FrPtO2 (Cmcm)

The starting structure is a guess, made by putting other elements into another crystal's structure, with its cell estimated from like compounds, by learned potentials and a fit to DFT's volumes.

How was it computed?
r2SCAN: meta-GGA DFT, gave the structure
HSE06: hybrid DFT, relaxed for itself
PBEsol: plane-wave DFT, relaxed for itself

Computing times, on virtual CPUs of a shared Intel Xeon server
Method | k-points | One run
r2SCAN | 8×8×6 | 5.4 min on 4 CPUs
PBEsol | 8×8×6 | 96 s on 4 CPUs
r2SCAN (second run) | 8×8×6 | 2 min on 2 CPUs
HSE06 | 7×7×5 | 2.1 min on 12 CPUs
HISS | 7×7×5 | 3.3 min on 12 CPUs
One run is the wall time to compute the 8-atom cell from scratch, at fixed geometry with those k-points, plus any analysis of its bands, orbitals and charges, which differs between methods.

HSE06 tends to make a metal's bands too wide and its moments too large, so a GGA is often nearer to measurement. The density of states is a broadened average over interpolated bands, and can be 20% or more from the value at the Fermi level itself.

What does the calculation predict?
Property | Method and value
Formation energy (eV/atom) | r2SCAN gives −1.009, HSE06 gives −0.822, PBEsol gives −0.935
Volume per atom (Å³) | r2SCAN gives 26.08, HSE06 gives 26.42, PBEsol gives 25.40
Density of states within 0.4 eV of E_F (states/eV per atom) | r2SCAN gives 0.52, HSE06 gives 0.38, PBEsol gives 0.55

It has no band gap in r2SCAN, and the states at the Fermi level are mainly O p and Pt d. It has none in HSE06 or HISS either.

What is known of its stability?
At 0 K, r2SCAN finds no imaginary vibration at the zone centre, though the machine-learned potential PET-MAD-S 1.6 finds it unstable, with imaginary vibration at the zone centre (down to 57i cm⁻¹).

Where are the atoms?
The crystal is orthorhombic (Cmcm). Its primitive cell in JSON:
{"lattice_angstrom": [[2.7782, -6.1766, 0.0], [2.7782, 6.1766, 0.0], [0.0, 0.0, 6.0792]], "species": ["O", "O", "O", "O", "Pt", "Pt", "Fr", "Fr"], "fractional": [[0.6009, 0.3991, 0.0044], [0.3991, 0.6009, 0.9956], [0.3991, 0.6009, 0.5044], [0.6009, 0.3991, 0.4956], [0.5023, 0.4977, 0.75], [0.4977, 0.5023, 0.25], [0.8154, 0.1846, 0.75], [0.1846, 0.8154, 0.25]]}